Relaxed surfaces of CZr2N (P63/mmc)

Miller indices refer to the conventional cell with roughly a = 3.2 Å, c = 11.0 Å. A slab's termination, or an adsorbate's site, needn't be the most stable one. Unless it was free, the lattice is the bulk crystal's, which may come from another functional.

A (10-10) slab (6 C, 6 N and 12 Zr atoms), relaxed in RPBE:
24
Lattice="3.2799 0 0 0 11.2528 0 0 0 24.4683" pbc="T T F"
N 1.64 8.44 7.879
Zr 0 7.026 8.546
Zr 0 9.853 8.546
C 1.64 5.649 9.38
C 1.64 11.231 9.38
N 0 8.44 10.348
Zr 0 1.224 10.388
Zr 0 4.403 10.388
N 1.64 2.813 11.165
Zr 1.64 6.978 11.347
Zr 1.64 9.901 11.347
C 0 0 12.234
C 0 5.626 12.234
Zr 1.64 1.351 13.121
Zr 1.64 4.275 13.121
N 1.64 8.44 13.303
N 0 2.813 14.12
Zr 0 6.85 14.08
Zr 0 10.029 14.08
C 1.64 0.022 15.088
C 1.64 5.604 15.088
Zr 0 1.4 15.923
Zr 0 4.226 15.923
N 1.64 2.813 16.589

A (10-10) slab with H added as an adsorbate (12 C, 1 H, 12 N and 24 Zr atoms), relaxed in RPBE with the first 26 atoms held:
49
Lattice="6.5598 0 0 0 11.2528 0 0 0 24.4683" pbc="T T F"
N 1.64 8.44 6.629
N 4.92 8.44 6.629
Zr 0 7.026 7.296
Zr 3.28 7.026 7.296
Zr 0 9.853 7.296
Zr 3.28 9.853 7.296
C 1.64 5.649 8.13
C 4.92 5.649 8.13
C 1.64 11.231 8.13
C 4.92 11.231 8.13
Zr 0 1.224 9.138
Zr 3.28 1.224 9.138
Zr 0 4.403 9.138
Zr 3.28 4.403 9.138
N 0 8.44 9.098
N 3.28 8.44 9.098
N 1.64 2.813 9.915
N 4.92 2.813 9.915
Zr 1.64 6.978 10.097
Zr 4.92 6.978 10.097
Zr 1.64 9.901 10.097
Zr 4.92 9.901 10.097
C 0 0 10.984
C 3.28 0 10.984
C 0 5.626 10.984
C 3.28 5.626 10.984
Zr 1.64 1.344 11.882
Zr 4.92 1.343 11.856
Zr 1.64 4.282 11.882
Zr 4.92 4.284 11.856
N 4.92 8.439 12.036
N 1.64 8.439 12.059
Zr 0.003 6.859 12.823
Zr 3.277 6.859 12.823
Zr 0.003 10.021 12.824
Zr 3.277 10.021 12.824
N 0.022 2.813 12.918
N 3.258 2.813 12.918
C 1.64 0.03 13.838
C 1.64 5.597 13.839
C 4.92 0.015 13.857
C 4.92 5.612 13.856
Zr 3.322 1.377 14.639
Zr 6.517 1.377 14.639
Zr 3.323 4.25 14.638
Zr 6.516 4.25 14.638
N 4.92 2.812 15.367
N 1.64 2.811 15.562
H 1.64 2.803 16.594

A (10-10) slab with H added as an adsorbate (12 C, 1 H, 12 N and 24 Zr atoms), relaxed in RPBE with the first 26 atoms held:
49
Lattice="6.5598 0 0 0 11.2528 0 0 0 24.4683" pbc="T T F"
N 1.64 8.44 6.629
N 4.92 8.44 6.629
Zr 0 7.026 7.296
Zr 3.28 7.026 7.296
Zr 0 9.853 7.296
Zr 3.28 9.853 7.296
C 1.64 5.649 8.13
C 4.92 5.649 8.13
C 1.64 11.231 8.13
C 4.92 11.231 8.13
Zr 0 1.224 9.138
Zr 3.28 1.224 9.138
Zr 0 4.403 9.138
Zr 3.28 4.403 9.138
N 0 8.44 9.098
N 3.28 8.44 9.098
N 1.64 2.813 9.915
N 4.92 2.813 9.915
Zr 1.64 6.978 10.097
Zr 4.92 6.978 10.097
Zr 1.64 9.901 10.097
Zr 4.92 9.901 10.097
C 0 0 10.984
C 3.28 0 10.984
C 0 5.626 10.984
C 3.28 5.626 10.984
Zr 1.637 1.344 11.873
Zr 4.923 1.344 11.873
Zr 1.637 4.282 11.873
Zr 4.923 4.282 11.873
N 1.667 8.44 11.98
N 4.893 8.44 11.98
Zr 3.28 6.853 12.822
Zr 3.28 10.027 12.822
N 0 2.813 12.875
N 3.28 2.813 12.871
Zr 0 6.898 12.928
Zr 0 9.981 12.928
C 1.645 0.033 13.835
C 4.915 0.033 13.835
C 1.645 5.594 13.835
C 4.915 5.594 13.835
H 0 8.44 14.296
Zr 0 1.404 14.682
Zr 3.28 1.402 14.672
Zr 0 4.222 14.682
Zr 3.28 4.225 14.672
N 1.639 2.813 15.343
N 4.921 2.813 15.343

A (10-12) slab (8 C, 8 N and 16 Zr atoms), relaxed in RPBE:
32
Lattice="3.2799 0 0 0 12.6055 0 0 0 25.4973" pbc="T T F"
Zr 0 7.549 7.642
N 0 5.76 8.605
Zr 1.64 3.966 8.802
C 1.64 8.548 8.767
C 0 2.459 8.912
Zr 1.64 0.641 9.295
N 0 11.84 9.536
Zr 0 9.576 10.128
Zr 1.64 6.616 10.177
N 1.64 4.457 10.962
Zr 0 2.736 11.242
C 1.64 1.14 11.447
C 0 7.528 11.455
Zr 0 12.118 11.759
N 1.64 10.409 11.889
Zr 0 5.37 12.688
Zr 1.64 8.32 12.809
N 0 3.281 13.608
Zr 1.64 1.572 13.738
C 1.64 6.162 14.043
C 0 12.55 14.05
Zr 1.64 10.954 14.255
N 0 9.233 14.535
Zr 0 7.073 15.32
Zr 1.64 4.114 15.369
N 1.64 1.85 15.961
Zr 0 0.443 16.203
C 1.64 11.231 16.586
C 0 5.141 16.731
Zr 0 9.724 16.695
N 1.64 7.93 16.892
Zr 1.64 6.14 17.855

A (10-12) slab with H added as an adsorbate (16 C, 1 H, 16 N and 32 Zr atoms), relaxed in RPBE with the first 32 atoms held:
65
Lattice="6.5598 0 0 0 12.6055 0 0 0 25.4973" pbc="T T F"
Zr 0 7.549 6.392
Zr 3.28 7.549 6.392
N 0 5.76 7.355
N 3.28 5.76 7.355
C 1.64 8.548 7.517
C 4.92 8.548 7.517
Zr 1.64 3.966 7.552
Zr 4.92 3.966 7.552
C 0 2.459 7.662
C 3.28 2.459 7.662
Zr 1.64 0.641 8.045
Zr 4.92 0.641 8.045
N 0 11.84 8.286
N 3.28 11.84 8.286
Zr 1.64 6.616 8.927
Zr 4.92 6.616 8.927
Zr 0 9.576 8.878
Zr 3.28 9.576 8.878
N 1.64 4.457 9.712
N 4.92 4.457 9.712
Zr 0 2.736 9.992
Zr 3.28 2.736 9.992
C 1.64 1.14 10.197
C 4.92 1.14 10.197
C 0 7.528 10.205
C 3.28 7.528 10.205
Zr 0 12.118 10.509
Zr 3.28 12.118 10.509
N 1.64 10.409 10.639
N 4.92 10.409 10.639
Zr 0 5.37 11.438
Zr 3.28 5.37 11.438
Zr 1.644 8.32 11.559
Zr 4.916 8.32 11.559
N 0.002 3.279 12.358
N 3.281 3.282 12.37
Zr 1.64 1.572 12.49
Zr 4.921 1.573 12.49
C 1.642 6.161 12.794
C 4.917 6.162 12.795
C 0 12.549 12.802
C 3.28 12.548 12.802
Zr 1.639 10.954 13.007
Zr 4.921 10.954 13.006
N 0 9.238 13.284
N 3.28 9.23 13.286
Zr 1.647 4.119 14.117
Zr 4.908 4.119 14.118
Zr 0 7.08 14.056
Zr 3.279 7.059 14.088
N 1.64 1.845 14.713
N 4.92 1.845 14.713
Zr 0 0.441 14.954
Zr 3.28 0.44 14.954
C 1.64 11.225 15.336
C 4.92 11.226 15.336
C 6.559 5.143 15.433
Zr 0 9.717 15.445
Zr 3.28 9.717 15.438
C 3.279 5.126 15.506
N 1.633 7.927 15.648
N 4.926 7.927 15.648
Zr 1.58 6.128 16.611
Zr 4.979 6.129 16.612
H 0 6.169 18.067

A (10-12) slab with H added as an adsorbate (16 C, 1 H, 16 N and 32 Zr atoms), relaxed in RPBE with the first 32 atoms held:
65
Lattice="6.5598 0 0 0 12.6055 0 0 0 25.4973" pbc="T T F"
Zr 0 7.549 6.392
Zr 3.28 7.549 6.392
N 0 5.76 7.355
N 3.28 5.76 7.355
C 1.64 8.548 7.517
C 4.92 8.548 7.517
Zr 1.64 3.966 7.552
Zr 4.92 3.966 7.552
C 0 2.459 7.662
C 3.28 2.459 7.662
Zr 1.64 0.641 8.045
Zr 4.92 0.641 8.045
N 0 11.84 8.286
N 3.28 11.84 8.286
Zr 1.64 6.616 8.927
Zr 4.92 6.616 8.927
Zr 0 9.576 8.878
Zr 3.28 9.576 8.878
N 1.64 4.457 9.712
N 4.92 4.457 9.712
Zr 0 2.736 9.992
Zr 3.28 2.736 9.992
C 1.64 1.14 10.197
C 4.92 1.14 10.197
C 0 7.528 10.205
C 3.28 7.528 10.205
Zr 0 12.118 10.509
Zr 3.28 12.118 10.509
N 1.64 10.409 10.639
N 4.92 10.409 10.639
Zr 0 5.37 11.438
Zr 3.28 5.37 11.438
Zr 1.64 8.316 11.561
Zr 4.92 8.318 11.56
N 0.001 3.281 12.371
N 3.279 3.281 12.371
Zr 1.64 1.57 12.489
Zr 4.92 1.567 12.489
C 1.64 6.164 12.802
C 4.92 6.163 12.793
C 0 12.546 12.803
C 3.28 12.546 12.803
Zr 1.64 10.955 13.004
Zr 4.92 10.952 13.01
N 3.282 9.235 13.287
N 6.557 9.235 13.287
Zr 1.64 4.111 14.099
Zr 4.92 4.111 14.098
Zr 3.286 7.076 14.07
Zr 6.554 7.076 14.07
N 1.64 1.848 14.711
N 4.92 1.846 14.71
Zr 0 0.442 14.956
Zr 3.28 0.442 14.956
C 1.64 11.231 15.335
C 4.92 11.226 15.336
Zr 0.008 9.721 15.445
Zr 3.271 9.721 15.445
C 3.298 5.131 15.49
C 6.542 5.131 15.49
N 1.64 7.957 15.642
N 4.92 7.895 15.664
Zr 1.64 6.131 16.594
Zr 4.92 6.075 16.59
H 1.64 6.141 18.583
